Relaxed structures: GeH on WSe2

In the stack, the two sheets are strained by up to about 3% to share a cell.

The stack (Ge18H18Se26W13), relaxed in r2SCAN+rVV10:
75
Lattice="11.9562 0 0 5.9781 10.3544 0 0 0 23.8537" pbc="T T F"
Se 6.897 0.266 7.004
Se 3.679 1.062 7.004
Se 12.416 1.859 7.003
Se 9.197 2.656 7.003
Se 5.978 3.451 7.005
Se 2.76 4.248 7.004
Se 11.497 5.045 7.004
Se 8.277 5.84 7.004
Se 5.058 6.637 7.004
Se 13.795 7.434 7.004
Se 10.577 8.23 7.005
Se 7.358 9.026 7.004
Se 16.094 9.823 7.003
W 0 0 8.664
W 8.737 0.797 8.665
W 5.519 1.593 8.668
W 2.3 2.389 8.666
W 11.037 3.186 8.665
W 7.817 3.983 8.668
W 4.598 4.778 8.668
W 13.337 5.576 8.668
W 10.117 6.371 8.669
W 6.897 7.168 8.667
W 15.634 7.965 8.666
W 12.415 8.762 8.668
W 9.197 9.557 8.667
Se 6.899 0.268 10.331
Se 3.678 1.06 10.332
Se 12.417 1.856 10.324
Se 9.2 2.656 10.327
Se 5.979 3.452 10.333
Se 2.759 4.246 10.332
Se 11.498 5.043 10.332
Se 8.277 5.841 10.333
Se 5.056 6.639 10.331
Se 13.796 7.436 10.333
Se 10.575 8.23 10.334
Se 7.355 9.026 10.328
Se 16.094 9.826 10.323
H 4.296 2.472 13.037
H 8.279 2.471 13.039
H 12.266 2.473 13.041
H 6.289 5.922 13.038
H 10.273 5.923 13.037
H 14.259 5.922 13.037
H 8.283 9.375 13.039
H 12.266 9.373 13.037
H 16.252 9.372 13.042
Ge 4.295 2.471 14.574
Ge 8.279 2.47 14.576
Ge 12.266 2.472 14.576
Ge 6.288 5.922 14.575
Ge 10.273 5.923 14.574
Ge 14.259 5.922 14.574
Ge 8.282 9.375 14.575
Ge 12.266 9.373 14.574
Ge 16.252 9.373 14.577
Ge 0.31 0.17 15.317
Ge 4.295 0.17 15.317
Ge 8.281 0.17 15.317
Ge 2.302 3.622 15.317
Ge 6.288 3.622 15.318
Ge 10.274 3.621 15.317
Ge 4.295 7.074 15.318
Ge 8.28 7.073 15.317
Ge 12.267 7.073 15.317
H 0.31 0.17 16.855
H 4.296 0.17 16.854
H 8.281 0.17 16.855
H 2.303 3.622 16.855
H 6.288 3.622 16.855
H 10.273 3.622 16.854
H 4.295 7.072 16.855
H 8.281 7.073 16.855
H 12.266 7.073 16.854
